Relaxed structures from a DFT study of CCN adsorbed on Al/Rh-terminated RhAl(110)

They can include metastable forms and reference structures, such as a clean host or a free molecule. Learned potentials proposed many of the starting structures, and made any amorphous part.

A slab (Al32C2NRh32), relaxed in rev-vdW-DF2 with the first 32 atoms held:
67
Lattice="10.3569 0 0 -3.4523 9.7646 0 0 0 22.5" pbc="T T F"
Rh 0.863 1.221 6
Al 3.452 1.221 6
Rh 6.042 1.221 6
Al 8.631 1.221 6
Al 0 3.662 6
Rh 2.589 3.662 6
Al 5.178 3.662 6
Rh 7.768 3.662 6
Rh -0.863 6.103 6
Al 1.726 6.103 6
Rh 4.315 6.103 6
Al 6.905 6.103 6
Al -1.726 8.544 6
Rh 0.863 8.544 6
Al 3.452 8.544 6
Rh 6.042 8.544 6
Al 0 0 8.114
Rh 2.589 0 8.114
Al 5.178 0 8.114
Rh 7.768 0 8.114
Rh -0.863 2.441 8.114
Al 1.726 2.441 8.114
Rh 4.315 2.441 8.114
Al 6.905 2.441 8.114
Al -1.726 4.882 8.114
Rh 0.863 4.882 8.114
Al 3.452 4.882 8.114
Rh 6.042 4.882 8.114
Rh -2.589 7.324 8.114
Al 0 7.324 8.114
Rh 2.589 7.324 8.114
Al 5.179 7.324 8.114
Rh 0.863 1.22 10.19
Al 3.453 1.209 10.238
Rh 6.042 1.22 10.184
Al 8.631 1.231 10.238
Al -0.01 3.658 10.238
Rh 2.586 3.657 10.193
Rh 7.742 3.679 10.213
Rh -0.862 6.103 10.184
Rh 4.316 6.103 10.158
Al -1.715 8.547 10.238
Rh 0.889 8.525 10.213
Rh 6.045 8.548 10.193
Al 5.171 3.668 10.26
Al 1.736 6.097 10.26
Al 6.896 6.108 10.26
Al 3.461 8.537 10.26
Rh 7.766 0.046 12.241
Rh 4.319 2.393 12.241
Rh 9.478 2.452 12.248
Rh 0.818 4.869 12.241
Rh -2.542 7.336 12.241
Rh -0.846 9.752 12.247
Rh 5.991 4.918 12.284
Rh 2.642 7.286 12.285
Al 0.024 0.032 12.447
Al 1.704 2.408 12.446
Al 6.892 2.477 12.445
Al 3.342 4.723 12.437
Al 8.593 4.883 12.445
Al 0.041 7.323 12.445
Al 5.292 7.481 12.436
Al 1.74 9.727 12.445
C 4.316 6.102 13.468
C 4.322 6.1 14.87
N 4.329 6.098 16.043

A slab (Al32C2NRh32), relaxed in rev-vdW-DF2 with the first 32 atoms held:
67
Lattice="10.3569 0 0 -3.4523 9.7646 0 0 0 22.5" pbc="T T F"
Rh 0.863 1.221 6
Al 3.452 1.221 6
Rh 6.042 1.221 6
Al 8.631 1.221 6
Al 0 3.662 6
Rh 2.589 3.662 6
Al 5.178 3.662 6
Rh 7.768 3.662 6
Rh -0.863 6.103 6
Al 1.726 6.103 6
Rh 4.315 6.103 6
Al 6.905 6.103 6
Al -1.726 8.544 6
Rh 0.863 8.544 6
Al 3.452 8.544 6
Rh 6.042 8.544 6
Al 0 0 8.114
Rh 2.589 0 8.114
Al 5.178 0 8.114
Rh 7.768 0 8.114
Rh -0.863 2.441 8.114
Al 1.726 2.441 8.114
Rh 4.315 2.441 8.114
Al 6.905 2.441 8.114
Al -1.726 4.882 8.114
Rh 0.863 4.882 8.114
Al 3.452 4.882 8.114
Rh 6.042 4.882 8.114
Rh -2.589 7.324 8.114
Al 0 7.324 8.114
Rh 2.589 7.324 8.114
Al 5.179 7.324 8.114
Rh 0.861 1.211 10.189
Rh 6.05 1.216 10.181
Al 8.628 1.222 10.226
Al 0.014 3.651 10.235
Rh 2.597 3.667 10.189
Al 5.181 3.662 10.23
Rh 7.779 3.675 10.207
Rh -0.871 6.088 10.207
Al 1.724 6.105 10.226
Rh 4.311 6.114 10.181
Al 6.901 6.106 10.244
Al -1.726 8.541 10.23
Rh 0.87 8.538 10.181
Al 3.452 8.544 10.247
Rh 6.03 8.544 10.181
Al 3.444 1.226 10.261
Rh 7.795 0.02 12.245
Rh 4.355 2.428 12.249
Rh 6.023 4.88 12.236
Rh -2.593 7.342 12.236
Rh 2.579 7.291 12.245
Rh -0.837 9.731 12.249
Rh -0.747 2.419 12.259
Rh 0.922 4.78 12.259
Al 6.951 2.463 12.418
Al 3.465 4.849 12.442
Al -0.005 7.272 12.418
Al 5.179 7.323 12.414
Al -3.417 9.763 12.442
Al 1.745 9.751 12.405
Al 8.492 4.98 12.664
Al 1.946 2.285 12.999
C -0.527 4.034 13.683
C 0.404 3.376 14.407
N 1.328 2.721 14.862

A slab (Al32C2NRh32), relaxed in rev-vdW-DF2 with the first 32 atoms held:
67
Lattice="10.3569 0 0 -3.4523 9.7646 0 0 0 22.5" pbc="T T F"
Rh 0.863 1.221 6
Al 3.452 1.221 6
Rh 6.042 1.221 6
Al 8.631 1.221 6
Al 0 3.662 6
Rh 2.589 3.662 6
Al 5.178 3.662 6
Rh 7.768 3.662 6
Rh -0.863 6.103 6
Al 1.726 6.103 6
Rh 4.315 6.103 6
Al 6.905 6.103 6
Al -1.726 8.544 6
Rh 0.863 8.544 6
Al 3.452 8.544 6
Rh 6.042 8.544 6
Al 0 0 8.114
Rh 2.589 0 8.114
Al 5.178 0 8.114
Rh 7.768 0 8.114
Rh -0.863 2.441 8.114
Al 1.726 2.441 8.114
Rh 4.315 2.441 8.114
Al 6.905 2.441 8.114
Al -1.726 4.882 8.114
Rh 0.863 4.882 8.114
Al 3.452 4.882 8.114
Rh 6.042 4.882 8.114
Rh -2.589 7.324 8.114
Al 0 7.324 8.114
Rh 2.589 7.324 8.114
Al 5.179 7.324 8.114
Rh 0.884 1.202 10.213
Al 3.452 1.211 10.25
Rh 6.029 1.228 10.176
Al 8.622 1.22 10.219
Al 0.01 3.661 10.216
Rh 2.601 3.651 10.181
Al 5.176 3.655 10.248
Rh 7.761 3.661 10.168
Rh -0.86 6.097 10.184
Al 1.739 6.098 10.232
Rh 4.333 6.104 10.202
Al 6.896 6.095 10.231
Al 3.462 8.542 10.232
Rh 0.861 8.561 10.202
Al -1.717 8.539 10.261
Rh 6.066 8.53 10.267
Rh 7.738 0.014 12.222
Rh -0.866 2.48 12.207
Rh 6.067 4.847 12.236
Rh 0.899 4.854 12.24
Rh 2.619 7.303 12.239
Rh 4.297 2.403 12.257
Rh -2.437 7.155 12.293
Al 10.253 0.165 12.416
Al 1.722 2.439 12.403
Al 6.91 2.427 12.417
Al -1.665 4.812 12.422
Al 3.47 4.87 12.424
Rh -0.801 9.63 12.377
Al 1.75 9.735 12.446
Al 0.115 7.246 12.454
Al 5.109 7.359 12.636
C -2.245 9.072 13.708
C 7.251 8.147 14.117
N 6.358 7.264 14.157

A slab (Al32C2NRh32), relaxed in rev-vdW-DF2 with the first 32 atoms held:
67
Lattice="10.3569 0 0 -3.4523 9.7646 0 0 0 22.5" pbc="T T F"
Rh 0.863 1.221 6
Al 3.452 1.221 6
Rh 6.042 1.221 6
Al 8.631 1.221 6
Al 0 3.662 6
Rh 2.589 3.662 6
Al 5.178 3.662 6
Rh 7.768 3.662 6
Rh -0.863 6.103 6
Al 1.726 6.103 6
Rh 4.315 6.103 6
Al 6.905 6.103 6
Al -1.726 8.544 6
Rh 0.863 8.544 6
Al 3.452 8.544 6
Rh 6.042 8.544 6
Al 0 0 8.114
Rh 2.589 0 8.114
Al 5.178 0 8.114
Rh 7.768 0 8.114
Rh -0.863 2.441 8.114
Al 1.726 2.441 8.114
Rh 4.315 2.441 8.114
Al 6.905 2.441 8.114
Al -1.726 4.882 8.114
Rh 0.863 4.882 8.114
Al 3.452 4.882 8.114
Rh 6.042 4.882 8.114
Rh -2.589 7.324 8.114
Al 0 7.324 8.114
Rh 2.589 7.324 8.114
Al 5.179 7.324 8.114
Rh 0.872 1.218 10.184
Al 3.453 1.224 10.234
Rh 6.038 1.211 10.188
Al 8.639 1.215 10.242
Al 0.008 3.663 10.231
Rh 2.611 3.667 10.224
Rh 7.776 3.669 10.188
Rh -0.874 6.112 10.181
Al 1.72 6.107 10.242
Rh 4.318 6.08 10.224
Al 6.902 6.101 10.234
Al 3.454 8.537 10.231
Rh 6.047 8.537 10.184
Rh 0.851 8.551 10.181
Al 5.187 3.656 10.253
Al -1.727 8.545 10.252
Rh 2.616 0.032 12.25
Rh -0.823 2.428 12.241
Rh 0.823 4.887 12.233
Rh 2.571 7.36 12.233
Rh 4.341 9.731 12.241
Rh 4.444 2.431 12.324
Rh 6.094 4.764 12.324
Rh 7.747 7.287 12.25
Al 7.011 2.366 12.429
Al 1.76 2.462 12.437
Al -0.011 7.331 12.42
Al 5.17 7.285 12.437
Al -3.433 9.751 12.427
Al 5.2 0.005 12.48
Al 8.634 4.861 12.48
Al 3.298 4.991 12.579
C 4.631 4.049 13.65
C 4.973 3.808 14.969
N 5.268 3.601 16.091

A slab (Al32C2NRh32), relaxed in rev-vdW-DF2 with the first 32 atoms held:
67
Lattice="10.3569 0 0 -3.4523 9.7646 0 0 0 22.5" pbc="T T F"
Rh 0.863 1.221 6
Al 3.452 1.221 6
Rh 6.042 1.221 6
Al 8.631 1.221 6
Al 0 3.662 6
Rh 2.589 3.662 6
Al 5.178 3.662 6
Rh 7.768 3.662 6
Rh -0.863 6.103 6
Al 1.726 6.103 6
Rh 4.315 6.103 6
Al 6.905 6.103 6
Al -1.726 8.544 6
Rh 0.863 8.544 6
Al 3.452 8.544 6
Rh 6.042 8.544 6
Al 0 0 8.114
Rh 2.589 0 8.114
Al 5.178 0 8.114
Rh 7.768 0 8.114
Rh -0.863 2.441 8.114
Al 1.726 2.441 8.114
Rh 4.315 2.441 8.114
Al 6.905 2.441 8.114
Al -1.726 4.882 8.114
Rh 0.863 4.882 8.114
Al 3.452 4.882 8.114
Rh 6.042 4.882 8.114
Rh -2.589 7.324 8.114
Al 0 7.324 8.114
Rh 2.589 7.324 8.114
Al 5.179 7.324 8.114
Rh 0.865 1.232 10.197
Rh 6.03 1.224 10.208
Al 8.626 1.212 10.243
Al 5.196 3.636 10.248
Rh 7.779 3.645 10.175
Rh 2.59 3.665 10.235
Rh -0.88 6.098 10.172
Al 1.712 6.106 10.244
Rh 4.314 6.122 10.174
Al 6.911 6.111 10.213
Al -1.737 8.544 10.233
Rh 0.885 8.539 10.207
Rh 6.026 8.553 10.186
Al 3.454 1.235 10.257
Al 0.005 3.668 10.258
Al 3.439 8.532 10.279
Rh 9.486 2.43 12.248
Al 3.663 4.889 12.237
Rh 6.117 4.916 12.208
Rh 7.73 7.333 12.242
Rh -0.878 9.751 12.223
Rh 4.35 2.382 12.319
Rh 0.753 5.011 12.278
Rh 4.297 9.746 12.263
Al 6.9 2.446 12.427
Rh 2.469 7.243 12.38
Al -0.11 7.37 12.441
Al 6.888 9.752 12.438
Al 1.659 2.395 12.53
Al -1.725 4.897 12.461
Al 5.163 7.335 12.455
Al 1.732 9.715 12.452
C 2.348 5.56 13.688
N 2.829 3.022 13.93
C 2.513 4.277 13.931
